Relaxed point defects in SbEr2Rb3S6 (C2/m)

Each is one defect in a periodic cell, named by the atoms that it adds and removes. Nearby atoms may have rearranged, and its site needn't be the most stable one. Unless it was free, the lattice is the bulk crystal's, which may come from another functional.

S in place of one Rb atom (Er8Rb11S25Sb4, charge -1), relaxed in r2SCAN:
48
Lattice="-5.8404 -6.0687 7.6239 -5.8404 6.0687 7.6239 -8.1763 -6.0687 -7.6244" pbc="T T T"
Rb -9.315 -4.172 -3.756
S -11.68 -8.134 -1.488
S -11.685 -3.955 -1.472
S -4.753 -3.889 -1.53
S -8.023 -6.072 -1.446
S -8.21 -1.984 -1.332
Sb -13.961 -12.087 0.024
Er -13.931 -8.052 -0.025
Sb -10.52 -6.017 -0.002
Er -7.007 -4.009 0.026
Er -10.521 -2.01 0.036
Er -3.509 -1.986 -0.001
Sb -7.084 -0.014 0.038
S -12.776 -5.988 1.311
S -12.815 -10.024 1.489
S -9.34 -8.042 1.496
S -9.357 -4.039 1.494
S -5.771 -2.1 1.525
S -12.825 -2.047 1.498
S -9.382 0.025 1.512
S -2.44 0.01 1.485
S -15.589 -7.229 3.165
Rb -12.016 -7.885 3.809
Rb -8.157 -6.028 3.826
Rb -4.436 -4.209 3.808
Rb -11.828 -4.128 3.835
Rb -15.174 -2.146 3.82
Rb -8.151 -2.02 3.84
Rb -11.651 0.015 3.831
Rb -4.668 0.012 3.82
Rb -8.176 2.095 3.817
S -6.938 0.055 6.133
S -10.507 -6.043 6.183
S -7.007 -3.993 6.204
S -10.528 -2.102 6.156
S -7.006 4.108 6.156
S -17.536 -6.036 6.316
S -14.038 -4.053 6.256
Er -9.398 -4.09 7.625
Er -12.815 -2.024 7.648
Sb -9.349 0.173 7.552
Er -5.822 2.087 7.571
Er -16.338 -3.996 7.675
S -8.123 -1.881 8.979
S -8.154 2.052 8.97
S -11.657 0.044 9.059
S -11.612 -3.951 9.154
Rb -10.417 -1.913 11.462

S in place of one Rb atom (Er8Rb11S25Sb4, charge -3), loosely relaxed in r2SCAN:
48
Lattice="-5.8404 -6.0687 7.6239 -5.8404 6.0687 7.6239 -8.1763 -6.0687 -7.6244" pbc="T T T"
S -10.192 -3.855 -4.685
S -4.98 -3.822 -1.689
S -11.667 -8.099 -1.416
S -8.205 -6.087 -1.295
S -11.664 -4.05 -1.271
S -8.2 -1.977 -1.321
Er -3.548 -2.164 -0.166
Er -14.041 -8.105 0.039
Sb -10.501 -6.043 0.042
Er -7.016 -4.015 0.006
Sb -6.922 -0.043 0.012
Sb -0.043 -0.03 0.019
Er -10.51 -2.02 0.083
S -2.293 -0.399 1.231
S -12.803 -10.155 1.339
S -9.297 -8.184 1.546
S -12.971 -6.064 1.487
S -12.867 -2.064 1.505
S -5.762 -2.073 1.5
S -9.29 -4.003 1.562
S -9.486 -0.017 1.563
Rb -12.004 -8.102 3.725
Rb -15.224 -6.323 3.83
Rb -4.625 -4.082 3.844
Rb -15.196 -1.81 3.849
Rb -11.964 0.077 3.828
Rb -4.326 0.128 3.821
Rb -8.229 1.902 3.826
Rb -8.168 -6.109 3.855
Rb -11.688 -4.084 3.857
Rb -8.159 -1.989 3.866
S -7.017 3.892 6.034
S -6.804 -0.018 6.065
S -17.393 -6.087 6.187
S -10.543 -6.048 6.245
S -14.01 -4.025 6.16
S -10.548 -2.106 6.187
S -7.083 -4.022 6.258
Sb -9.311 0.016 7.402
Er -5.859 2.013 7.63
Er -16.311 -4.072 7.651
Er -12.789 -2.063 7.684
Er -9.105 -4.041 8.214
S -8.274 -1.598 8.866
S -11.624 0.033 9.033
S -8.189 2.016 9.032
S -11.649 -3.991 9.206
Rb -10.31 -2.058 11.478

S in place of one Rb atom (Er8Rb11S25Sb4, charge +2, atomic moments summing to 0.7 μB), loosely relaxed in r2SCAN:
48
Lattice="-5.8404 -6.0687 7.6239 -5.8404 6.0687 7.6239 -8.1763 -6.0687 -7.6244" pbc="T T T"
Rb -9.289 -3.773 -3.798
S -11.655 -8.149 -1.47
S -8.121 -6.067 -1.493
S -11.668 -3.992 -1.477
S -8.042 -1.88 -1.303
Er -3.508 -2.109 -0.061
Sb -10.572 -6.062 -0.012
Er -6.988 -4.108 -0.009
Er -10.475 -2.157 0.042
Sb -6.995 0.004 0.032
Sb -0.192 -0.016 0
S -12.815 -10.139 1.397
S -12.881 -6.072 1.361
S -12.82 -2.01 1.396
S -5.887 -1.884 1.418
S -9.192 -0.001 1.383
S -2.27 -0.001 1.395
S -9.313 -8.065 1.476
S -9.325 -4.059 1.465
Rb -11.813 -8.005 3.766
Rb -8.249 -6.059 3.809
Rb -11.821 -4.137 3.766
Rb -4.608 -4.068 3.768
Rb -15.121 -2.278 3.823
Rb -8.196 -2.022 3.826
Rb -11.661 -0.004 3.774
Rb -4.554 -0.012 3.838
Rb -8.202 2.011 3.831
S -16.228 -6.219 4.502
S -7.065 -4.065 6.13
S -10.572 -2.086 6.122
S -6.946 -0.004 6.134
S -10.576 2.087 6.123
S -7.073 4.061 6.13
S -17.314 -6.059 6.204
S -10.685 -6.067 6.255
S -13.906 -4.187 6.318
Er -9.34 -3.963 7.557
Er -12.829 -1.965 7.607
Er -5.839 -2.036 7.598
Sb -9.277 -0.002 7.59
Er -5.844 2.025 7.601
Er -16.306 -3.901 7.697
S -11.729 -4.191 9.039
S -8.183 -2.033 8.983
S -8.181 2.034 8.984
S -11.699 -0.002 9.082
Rb -10.532 -2.074 11.368

S in place of one Rb atom (Er8Rb11S25Sb4, charge -2, atomic moments summing to 0.6 μB), relaxed in r2SCAN:
48
Lattice="-5.8404 -6.0687 7.6239 -5.8404 6.0687 7.6239 -8.1763 -6.0687 -7.6244" pbc="T T T"
S -4.873 -3.913 -1.598
S -11.681 -8.098 -1.425
S -8.189 -2.008 -1.359
S -8.194 -6.079 -1.329
S -11.669 -4.052 -1.303
Er -3.522 -2.118 -0.104
Er -14.02 -8.11 0.028
Sb -10.497 -6.051 0.032
Er -7.029 -4.019 0.019
Sb -14.025 -0.034 0.032
Sb -6.961 -0.046 0.023
Er -10.503 -2.03 0.063
S -2.295 -0.331 1.324
S -12.79 -10.146 1.371
S -9.3 -8.177 1.536
S -12.95 -6.075 1.49
S -9.296 -4.011 1.545
S -12.845 -2.069 1.502
S -5.777 -2.059 1.496
S -9.447 -0.013 1.532
Rb -11.898 -8.116 3.762
Rb -15.204 -6.246 3.844
Rb -11.902 0.054 3.831
Rb -4.386 0.137 3.822
Rb -8.199 1.926 3.829
Rb -8.17 -6.104 3.855
Rb -11.672 -4.087 3.859
Rb -4.642 -4.071 3.85
Rb -8.165 -1.984 3.87
Rb -15.18 -1.92 3.858
S -6.852 -0.009 6.107
S -7.02 3.932 6.082
S -17.416 -6.091 6.189
S -14.02 -4.035 6.159
S -7.062 -4.029 6.238
S -10.549 -2.09 6.2
S -10.512 -6.055 6.25
Sb -9.382 0.036 7.5
Er -16.318 -4.065 7.646
Er -5.862 2.006 7.637
Er -12.824 -2.072 7.671
Er -9.196 -4.046 8.005
S -8.255 -1.677 8.933
S -11.646 0.019 9.056
S -8.198 2.012 9.056
S -11.666 -4.007 9.174
S -7.908 -3.742 10.323
Rb -10.377 -2.059 11.489

S in place of one Er atom (Er7Rb12S25Sb4, charge +1), loosely relaxed in r2SCAN:
48
Lattice="-5.8404 -6.0687 7.6239 -5.8404 6.0687 7.6239 -8.1763 -6.0687 -7.6244" pbc="T T T"
Rb -9.379 -4.108 -3.724
S -11.484 -8.059 -1.545
S -11.723 -4.028 -1.474
S -8.174 -6.072 -1.417
S -8.186 -2.012 -1.418
Sb -10.398 -6.228 -0.153
Sb -7.065 -0.03 0.025
Er -7.057 -4.026 0.135
Er -10.567 -2.07 0.063
Er -3.557 -2.018 0.079
S -14.028 -8.078 0.565
S -12.975 -9.705 1.401
S -9.322 -8.144 1.415
S -13.143 -6.38 1.413
S -9.294 -3.954 1.521
S -12.798 -2.258 1.52
S -5.82 -2.059 1.504
S -2.439 0.008 1.467
S -9.479 0.053 1.457
Rb -8.266 -6.11 3.75
Rb -8.178 2.069 3.728
Rb -11.636 -4.165 3.824
Rb -15.103 -2.007 3.75
Rb -11.739 -0.047 3.795
Rb -11.639 -8.075 3.89
Rb -15.268 -6.029 3.906
Rb -4.694 -4.023 3.876
Rb -8.134 -1.982 3.875
Rb -4.738 -0.018 3.878
S -7.089 -4.242 6.114
S -10.52 -2.052 6.146
S -7.131 0.196 6.116
S -17.559 -6.056 6.227
S -10.545 -6.11 6.222
S -13.976 -4.05 6.176
S -10.528 2.013 6.188
S -7.043 4.091 6.177
Sb -6.042 -6.071 7.482
Er -16.292 -3.994 7.514
Sb -9.277 0.181 7.49
Er -9.349 -4.11 7.551
Er -5.873 2.053 7.565
Er -12.75 -2.034 7.677
S -7.781 -2.107 9.034
S -11.55 -3.955 9.121
S -11.77 0.017 9.11
S -8.158 2.069 9.082
Rb -10.468 -1.939 11.449

S in place of one Er atom (Er7Rb12S25Sb4, charge +3), loosely relaxed in r2SCAN:
48
Lattice="-5.8404 -6.0687 7.6239 -5.8404 6.0687 7.6239 -8.1763 -6.0687 -7.6244" pbc="T T T"
Rb -9.326 -4.141 -3.748
S -11.485 -7.903 -1.434
S -11.591 -4.147 -1.411
S -8.154 -2.017 -1.423
S -8.315 -6.056 -1.336
Sb -10.555 -6.083 0.001
Er -10.482 -1.965 -0.037
Sb -7.044 -0.015 -0.003
Er -6.997 -4.043 0.098
Er -3.523 -2.034 0.06
S -13.007 -9.933 1.318
S -9.439 -7.958 1.4
S -12.61 -6.011 1.39
S -9.445 -4.136 1.387
S -12.85 -2.02 1.4
S -2.35 -0.036 1.426
S -9.472 0.071 1.448
S -5.827 -2.069 1.484
Rb -8.234 2.13 3.735
Rb -11.705 -8.064 3.817
Rb -15.054 -6.083 3.76
Rb -8.205 -6.019 3.823
Rb -11.67 -4.013 3.84
Rb -4.605 -3.991 3.829
Rb -15.123 -2.014 3.798
Rb -8.209 -1.953 3.796
Rb -4.739 -0.029 3.848
Rb -11.76 0.001 3.859
S -17.459 -6.067 6.136
S -7.153 0.152 6.09
S -10.505 -6.09 6.198
S -13.992 -4.037 6.189
S -10.531 -2.02 6.192
S -10.528 1.991 6.194
S -6.992 4.018 6.154
S -6.979 -3.861 6.289
Er -16.299 -3.986 7.497
Sb -9.258 0.164 7.485
Er -9.467 -4.104 7.634
Er -5.851 1.903 7.593
Sb -5.877 5.784 7.612
Er -12.785 -1.995 7.679
S -6.132 -2.663 7.796
S -7.797 -2.246 8.97
S -11.627 -3.97 9.13
S -11.795 0.023 9.137
S -8.085 2.06 9.076
Rb -10.42 -1.994 11.416

S in place of one Er atom (Er7Rb12S25Sb4, charge -1), loosely relaxed in r2SCAN:
48
Lattice="-5.8404 -6.0687 7.6239 -5.8404 6.0687 7.6239 -8.1763 -6.0687 -7.6244" pbc="T T T"
Rb -9.295 -4.015 -3.867
S -11.45 -8.121 -1.572
S -11.695 -4.05 -1.534
S -8.189 -2.031 -1.457
S -8.196 -6.075 -1.442
Sb -10.436 -6.285 -0.211
Er -10.527 -2.121 0.027
Er -3.516 -1.981 -0.028
Sb -7.044 -0.019 0.006
Er -7.034 -4.01 0.093
S -14.25 -7.88 1.268
S -9.319 -8.143 1.409
S -9.33 -0.044 1.425
S -12.627 -10.421 1.548
S -13.254 -6.054 1.501
S -9.276 -3.963 1.514
S -12.772 -2.244 1.454
S -5.789 -2.064 1.483
S -2.414 0.04 1.474
Rb -11.779 -8.076 3.71
Rb -15.063 -2.001 3.704
Rb -8.259 2.065 3.73
Rb -8.225 -6.088 3.782
Rb -11.647 -4.158 3.796
Rb -11.603 -0.177 3.829
Rb -15.282 -5.986 3.946
Rb -4.693 -4.048 3.861
Rb -8.092 -2.028 3.891
Rb -4.723 -0.045 3.868
S -10.525 -2.102 6.148
S -7.141 0.184 6.069
S -10.614 2.117 6.11
S -7.111 4.038 6.103
S -17.517 -6.093 6.182
S -10.491 -6.065 6.155
S -7.035 -4.146 6.187
S -13.972 -4.047 6.185
Sb -9.267 0.196 7.437
Er -5.917 2.105 7.477
Sb -5.837 -5.91 7.609
Er -16.363 -4.084 7.612
Er -9.311 -4.088 7.555
Er -12.765 -2.055 7.66
S -8.193 2.085 9.035
S -11.597 -3.992 9.112
S -8.196 -1.818 9.148
S -11.774 0.014 9.082
Rb -10.576 -1.97 11.474

S in place of one Er atom (Er7Rb12S25Sb4, charge -3), loosely relaxed in r2SCAN:
48
Lattice="-5.8404 -6.0687 7.6239 -5.8404 6.0687 7.6239 -8.1763 -6.0687 -7.6244" pbc="T T T"
Rb -9.331 -4.24 -3.69
S -11.502 -8.094 -1.568
S -4.772 -3.814 -1.573
S -7.948 -6.104 -1.498
S -11.741 -4.008 -1.512
S -8.214 -2.077 -1.514
Sb -10.682 -6.184 -0.053
Sb -13.97 -11.98 -0.05
Er -14.009 -4.04 -0.003
Er -7.027 -4.027 -0.016
Er -10.462 -2.053 0.017
Er -3.501 -1.96 -0.017
S -9.333 -8.152 1.402
S -12.705 -5.904 1.443
S -12.741 -2.092 1.447
S -9.31 0.005 1.413
S -12.667 -10.325 1.456
S -9.236 -3.919 1.496
S -5.773 -2.047 1.476
S -2.355 -0.009 1.492
Rb -11.846 -8.072 3.647
Rb -8.327 -6.166 3.736
Rb -15.097 -6.144 3.704
Rb -4.63 -4.069 3.817
Rb -11.546 -4.016 3.814
Rb -15.022 -2.002 3.764
Rb -11.529 -0.067 3.799
Rb -8.243 2.044 3.766
Rb -8.04 -2.018 3.876
Rb -4.712 -0.036 3.869
S -7.041 -4.302 5.965
S -17.424 -6.078 6.111
S -13.939 -4.037 6.125
S -7.1 0.134 6.145
S -10.445 -5.982 6.215
S -10.428 -2.053 6.158
S -7.125 3.968 6.179
Sb -9.287 0.184 7.457
Sb -12.752 -5.995 7.618
Er -16.343 -4.041 7.563
Er -12.772 -2 7.599
Er -9.053 -3.92 7.708
S -6.98 -2.555 8.944
S -11.63 -4.052 9.08
S -11.788 0.021 9.1
S -8.142 2.087 9.094
S -8.837 -1.691 9.299
Rb -10.802 -1.977 11.625

S in place of one Er atom (Er7Rb12S25Sb4, charge -5), loosely relaxed in r2SCAN:
48
Lattice="-5.8404 -6.0687 7.6239 -5.8404 6.0687 7.6239 -8.1763 -6.0687 -7.6244" pbc="T T T"
Rb -9.292 -4.017 -3.913
S -11.51 -8.124 -1.579
S -7.992 -6.072 -1.583
S -11.749 -3.988 -1.563
S -8.234 -2.062 -1.556
S -4.804 -3.85 -1.544
Sb -10.717 -6.182 -0.095
Er -7.05 -4.016 -0.076
Er -10.511 -2.017 -0.004
Er -3.493 -2.005 -0.039
Sb -14.026 -11.279 0.078
S -9.275 -8.148 1.317
S -12.724 -5.964 1.423
S -9.198 -0.058 1.392
S -9.265 -3.908 1.45
S -12.702 -2.161 1.478
S -5.803 -2.032 1.465
S -2.484 -0.012 1.53
S -12.139 -10.376 1.821
Rb -8.488 -6.3 3.606
Rb -15.053 -6.079 3.715
Rb -15.031 -1.937 3.717
Rb -11.737 -7.974 3.754
Rb -4.649 -4.083 3.79
Rb -11.494 -4.046 3.802
Rb -8.337 1.975 3.794
Rb -8.054 -2.004 3.855
Rb -11.416 -0.254 3.912
Rb -4.761 -0.008 3.882
S -7.249 -4.489 5.625
S -17.33 -5.992 6.092
S -13.876 -3.987 6.078
S -7.201 3.858 6.143
S -10.417 -6.004 6.219
S -10.396 -2.078 6.221
S -7.099 0.077 6.203
Sb -12.728 -6.012 7.622
Er -16.25 -4.071 7.569
Er -12.777 -1.966 7.58
Er -5.855 2.077 7.605
Er -9.037 -3.884 7.696
Sb -9.229 0.015 7.69
S -6.596 -3.047 8.298
S -11.68 -4.036 9.093
S -11.921 0.084 9.081
S -8.12 2.087 9.153
S -8.847 -1.685 9.476
Rb -10.887 -1.778 11.692

S in place of one Er atom (Er7Rb12S25Sb4, charge +2, atomic moments summing to 0.7 μB), loosely relaxed in r2SCAN:
48
Lattice="-5.8404 -6.0687 7.6239 -5.8404 6.0687 7.6239 -8.1763 -6.0687 -7.6244" pbc="T T T"
Rb -9.342 -4.156 -3.715
S -11.555 -8.008 -1.476
S -8.179 -6.067 -1.393
S -11.673 -4.068 -1.446
S -8.161 -2.015 -1.44
Sb -10.612 -6.125 -0.006
Er -10.483 -2.004 -0.027
Sb -7.057 -0.019 -0.002
Er -7.031 -4.061 0.092
Er -3.524 -2.021 0.061
S -12.999 -9.928 1.339
S -9.402 -8.049 1.417
S -12.716 -6.01 1.43
S -9.388 -4.03 1.441
S -12.852 -2.013 1.421
S -2.355 -0.029 1.438
S -9.445 0.059 1.434
S -5.819 -2.059 1.478
Rb -8.209 2.114 3.735
Rb -11.697 -8.049 3.808
Rb -15.098 -6.073 3.768
Rb -8.226 -6.024 3.786
Rb -11.663 -4.013 3.826
Rb -4.618 -4.011 3.819
Rb -15.128 -2.002 3.815
Rb -8.185 -1.943 3.796
Rb -11.704 -0.002 3.855
Rb -4.732 -0.031 3.856
S -7.147 0.159 6.095
S -17.476 -6.078 6.15
S -10.488 -6.082 6.187
S -13.99 -4.041 6.17
S -10.505 -2.03 6.187
S -10.509 2.006 6.192
S -7.003 4.048 6.153
S -6.963 -3.858 6.299
Er -16.294 -3.978 7.494
Sb -9.258 0.177 7.484
Er -9.465 -4.102 7.636
Er -5.836 1.909 7.602
Sb -5.86 5.787 7.612
Er -12.798 -1.981 7.66
S -6.116 -2.654 7.809
S -7.794 -2.252 8.982
S -11.618 -3.978 9.13
S -11.788 0.021 9.141
S -8.101 2.076 9.08
Rb -10.443 -1.985 11.42

S in place of one Er atom (Er7Rb12S25Sb4, charge -2, atomic moments summing to 0.7 μB), loosely relaxed in r2SCAN:
48
Lattice="-5.8404 -6.0687 7.6239 -5.8404 6.0687 7.6239 -8.1763 -6.0687 -7.6244" pbc="T T T"
Rb -9.312 -4.227 -3.7
S -11.542 -8.093 -1.547
S -7.955 -6.102 -1.504
S -11.749 -4.016 -1.529
S -8.187 -2.095 -1.498
Sb -13.941 -11.968 -0.057
Sb -10.717 -6.202 -0.054
Er -7.052 -4.055 0.022
Er -13.98 -4.031 0.007
Er -10.481 -2.051 0.011
Er -3.476 -1.933 0.018
S -9.325 -8.154 1.397
S -12.725 -5.934 1.448
S -9.306 -0.002 1.406
S -12.692 -10.303 1.463
S -9.241 -3.908 1.497
S -12.753 -2.098 1.456
S -5.773 -2.06 1.46
S -2.356 0.029 1.488
Rb -11.782 -8.094 3.685
Rb -8.292 -6.16 3.729
Rb -15.079 -6.123 3.737
Rb -8.208 2.032 3.739
Rb -4.635 -4.052 3.827
Rb -11.539 -4.01 3.816
Rb -15.052 -2.008 3.769
Rb -11.542 -0.085 3.772
Rb -8.03 -2.012 3.858
Rb -4.749 -0.044 3.87
S -7.041 -4.286 5.985
S -17.422 -6.07 6.103
S -13.939 -4.03 6.133
S -10.525 2.112 6.114
S -10.435 -6.006 6.19
S -10.406 -1.994 6.161
S -7.167 0.121 6.187
S -7.131 3.953 6.182
Sb -9.316 0.215 7.442
Sb -12.761 -6.005 7.616
Er -16.356 -4.039 7.567
Er -12.786 -1.991 7.591
Er -9.092 -3.935 7.668
S -7.013 -2.487 8.909
S -11.617 -4.035 9.064
S -11.735 0.017 9.094
S -8.166 2.054 9.073
S -8.828 -1.658 9.263
Rb -10.793 -1.97 11.617

S in place of one Er atom (Er7Rb12S25Sb4, charge -4, atomic moments summing to 0.7 μB), loosely relaxed in r2SCAN:
48
Lattice="-5.8404 -6.0687 7.6239 -5.8404 6.0687 7.6239 -8.1763 -6.0687 -7.6244" pbc="T T T"
Rb -9.32 -4.134 -3.758
S -11.517 -8.109 -1.576
S -7.965 -6.084 -1.543
S -11.748 -3.986 -1.536
S -4.766 -3.897 -1.543
S -8.202 -2.067 -1.536
Sb -10.706 -6.181 -0.073
Er -3.482 -2.007 -0.057
Er -7.042 -4.03 -0.035
Er -10.506 -2.006 -0.004
S -9.29 -8.139 1.344
S -12.732 -5.95 1.421
S -9.225 -0.02 1.393
S -9.257 -3.914 1.464
S -12.717 -2.116 1.467
S -5.782 -2.043 1.457
S -2.455 -0.031 1.504
S -12.267 -10.328 1.694
Rb -11.741 -8.002 3.728
Rb -8.385 -6.248 3.652
Rb -15.063 -6.116 3.711
Rb -15.029 -1.975 3.737
Rb -4.643 -4.068 3.814
Rb -11.511 -4.038 3.786
Rb -8.063 -1.98 3.83
Rb -8.279 2.028 3.769
Rb -11.456 -0.186 3.854
Rb -4.745 -0.016 3.875
S -7.204 -4.354 5.735
S -17.353 -6.02 6.092
S -13.881 -4.011 6.082
S -10.432 -6.022 6.192
S -10.421 -2.057 6.176
S -7.095 0.116 6.163
S -7.147 3.935 6.15
Er -16.261 -4.058 7.525
Sb -12.756 -6.038 7.609
Er -12.777 -1.981 7.584
Sb -9.233 0.094 7.554
Er -5.839 2.092 7.614
Er -9.126 -3.918 7.661
Sb -5.956 -5.343 7.763
S -6.778 -2.987 8.588
S -11.657 -4.044 9.072
S -11.832 0.049 9.088
S -8.135 2.076 9.116
S -8.74 -1.768 9.353
Rb -10.794 -1.863 11.634

S in place of one Er atom (Er7Rb12S25Sb4, charge -6, atomic moments summing to 0.5 μB), loosely relaxed in r2SCAN:
48
Lattice="-5.8404 -6.0687 7.6239 -5.8404 6.0687 7.6239 -8.1763 -6.0687 -7.6244" pbc="T T T"
Rb -9.285 -4.093 -3.917
S -11.491 -8.117 -1.616
S -7.98 -6.099 -1.585
S -11.759 -4.018 -1.584
S -8.185 -2.107 -1.56
S -4.802 -3.852 -1.526
Sb -13.762 -10.957 -0.055
Sb -10.673 -6.183 -0.108
Er -7.038 -4.034 -0.069
Er -10.495 -2.047 -0.048
Er -3.498 -1.963 0.022
S -9.3 -8.149 1.295
S -12.679 -5.952 1.4
S -9.262 -3.953 1.441
S -9.232 -0.072 1.362
S -12.683 -2.165 1.465
S -5.842 -2.078 1.48
S -2.661 -0.024 1.634
S -12.069 -10.293 1.911
Rb -8.444 -6.318 3.649
Rb -14.96 -6.181 3.598
Rb -15.031 -1.922 3.676
Rb -11.695 -7.915 3.803
Rb -4.643 -4.144 3.842
Rb -11.472 -4.043 3.804
Rb -8.122 -1.951 3.817
Rb -8.398 1.983 3.779
Rb -11.437 -0.275 3.909
Rb -4.862 -0.042 3.915
S -7.338 -4.337 5.608
S -17.056 -6.143 5.936
S -13.884 -4.006 6.059
S -10.429 -6.003 6.227
S -7.137 0.093 6.212
S -7.227 3.865 6.153
S -10.414 -2.083 6.251
Er -16.323 -4.101 7.51
Sb -12.742 -6.017 7.621
Er -12.793 -2.001 7.591
Er -5.856 2.09 7.606
Er -8.993 -3.909 7.737
Sb -9.269 0.012 7.703
S -6.639 -2.94 8.405
S -11.738 -4.036 9.117
S -11.948 0.062 9.096
S -8.115 2.083 9.166
S -8.94 -1.668 9.494
Rb -10.884 -1.812 11.739

S in place of one Sb atom (Er8Rb12S25Sb3, charge +1), relaxed in r2SCAN:
48
Lattice="-5.8404 -6.0687 7.6239 -5.8404 6.0687 7.6239 -8.1763 -6.0687 -7.6244" pbc="T T T"
Rb -9.35 -4.075 -3.801
S -8.228 -2.028 -1.467
S -11.707 -8.117 -1.439
S -8.143 -6.067 -1.43
S -11.705 -4.019 -1.439
Sb -10.515 -6.069 0.005
Er -7.01 -4.023 -0.001
Er -10.512 -2.015 0.003
Er -3.483 -2.027 -0.026
S -13.998 0.008 0.024
Sb -6.998 0.001 0
S -12.961 -10.321 1.335
S -12.958 -1.819 1.338
S -2.11 0.001 1.314
S -9.345 -8.152 1.476
S -12.906 -6.069 1.453
S -9.344 -3.985 1.474
S -5.774 -2.025 1.456
S -9.373 0.002 1.453
Rb -11.726 -8.099 3.798
Rb -15.268 -6.068 3.82
Rb -8.187 -6.069 3.796
Rb -4.668 -4.076 3.803
Rb -11.728 -4.036 3.796
Rb -15.191 -1.99 3.823
Rb -8.125 -2.03 3.822
Rb -11.662 0.001 3.83
Rb -4.583 0.001 3.797
Rb -8.126 2.031 3.823
S -10.52 2.074 6.148
S -10.481 -6.067 6.167
S -14.069 -4.04 6.156
S -10.518 -2.071 6.152
S -6.953 -0.001 6.156
S -17.709 -6.065 6.292
S -6.913 -4.207 6.257
S -6.918 4.202 6.254
Er -16.35 -4.05 7.625
Er -9.323 -4.042 7.6
Er -12.853 -2.043 7.623
Er -5.853 -2.037 7.609
Sb -9.345 0.003 7.618
Er -5.852 2.043 7.608
S -11.712 -0.001 9.049
S -11.614 -4.041 9.078
S -8.152 -2.051 9.067
S -8.149 2.055 9.069
Rb -10.509 -1.99 11.429

Rb in place of one S atom (Er8Rb13S23Sb4, charge +1), loosely relaxed in r2SCAN:
48
Lattice="-5.8404 -6.0687 7.6239 -5.8404 6.0687 7.6239 -8.1763 -6.0687 -7.6244" pbc="T T T"
Rb -9.726 -4.265 -3.552
S -8.164 -2.149 -1.577
S -8.137 -6.139 -1.454
S -11.779 -8.211 -1.405
S -11.839 -4.075 -1.399
Sb -10.597 -6.137 0.018
Er -7.081 -4.079 -0.029
Er -10.523 -2.092 -0.038
Er -3.396 -2.018 0.046
Sb -6.889 -0.032 0.049
S -9.466 -8.228 1.427
S -12.905 -6.187 1.4
S -9.359 -4.088 1.446
S -5.841 -2.062 1.429
S -12.811 -2.035 1.406
S -9.45 -0.023 1.372
S -2.273 0.007 1.463
Rb -13.02 -9.458 2.324
Rb -8.254 -2.019 3.727
Rb -8.285 1.897 3.671
Rb -15.119 -6.079 3.759
Rb -11.657 -4.082 3.761
Rb -4.693 -4.105 3.791
Rb -15.188 -2.014 3.769
Rb -4.704 -0.053 3.772
Rb -8.087 -6.075 3.886
Rb -11.636 -0.214 3.879
Rb -11.265 -7.775 4.177
S -17.338 -6.116 6.037
S -7.123 0.098 6.045
S -7.278 3.723 5.99
S -13.949 -4.02 6.066
S -7.047 -3.91 6.091
S -10.529 -2.056 6.237
S -10.588 1.944 6.185
S -10.398 -5.967 6.331
Er -6.06 -1.795 7.291
Er -16.16 -4.142 7.371
Sb -19.524 -5.861 7.555
Er -12.848 -2.067 7.628
Sb -9.479 0.062 7.621
Er -5.968 2.127 7.579
Er -9.217 -4.022 7.731
S -11.664 -4.062 9.106
S -11.761 -0.029 9.071
S -8.188 2.044 9.137
S -7.943 -2.14 9.168
Rb -10.589 -2.016 11.486

Rb in place of one S atom (Er8Rb13S23Sb4, charge +3), relaxed in r2SCAN:
48
Lattice="-5.8404 -6.0687 7.6239 -5.8404 6.0687 7.6239 -8.1763 -6.0687 -7.6244" pbc="T T T"
Rb -9.572 -4.133 -3.558
S -8.187 -2.053 -1.457
S -8.145 -6.102 -1.425
S -11.795 -3.998 -1.396
S -11.815 -8.295 -1.283
Sb -10.537 -6.107 0.019
Er -7.092 -4.044 -0.001
Er -10.534 -1.994 -0.015
Sb -6.837 -0.029 0.047
Er -14.01 -4.076 0.075
Er -3.558 -2.066 0.108
S -9.408 -8.186 1.39
S -12.921 -6.203 1.41
S -9.371 -4.05 1.429
S -5.836 -2.056 1.489
S -12.911 -2.012 1.466
S -2.291 -0.046 1.455
S -9.585 0.098 1.465
Rb -12.851 -10.087 1.611
Rb -11.599 -4.086 3.747
Rb -8.238 -1.965 3.745
Rb -8.216 2.056 3.686
Rb -15.181 -6.094 3.781
Rb -8.198 -6.042 3.781
Rb -4.695 -4.095 3.841
Rb -4.635 -0.026 3.838
Rb -15.26 -2.018 3.859
Rb -11.596 -7.894 3.999
Rb -11.619 -0.221 4.016
S -13.789 -4.011 6.021
S -7.103 0.227 6.034
S -7.061 3.988 6.129
S -17.482 -6.05 6.183
S -7.044 -4.001 6.151
S -10.486 -2.055 6.246
S -10.532 2.012 6.202
S -10.464 -6.07 6.276
Er -15.951 -4.108 7.291
Er -6.111 -1.712 7.284
Sb -6.044 5.745 7.46
Er -12.785 -2.028 7.644
Er -9.269 -4.007 7.682
Sb -9.483 0.094 7.651
S -11.607 -4.037 9.113
S -7.918 -2.196 9.144
S -11.73 0.018 9.082
S -8.173 2.071 9.107
Rb -10.431 -1.98 11.401
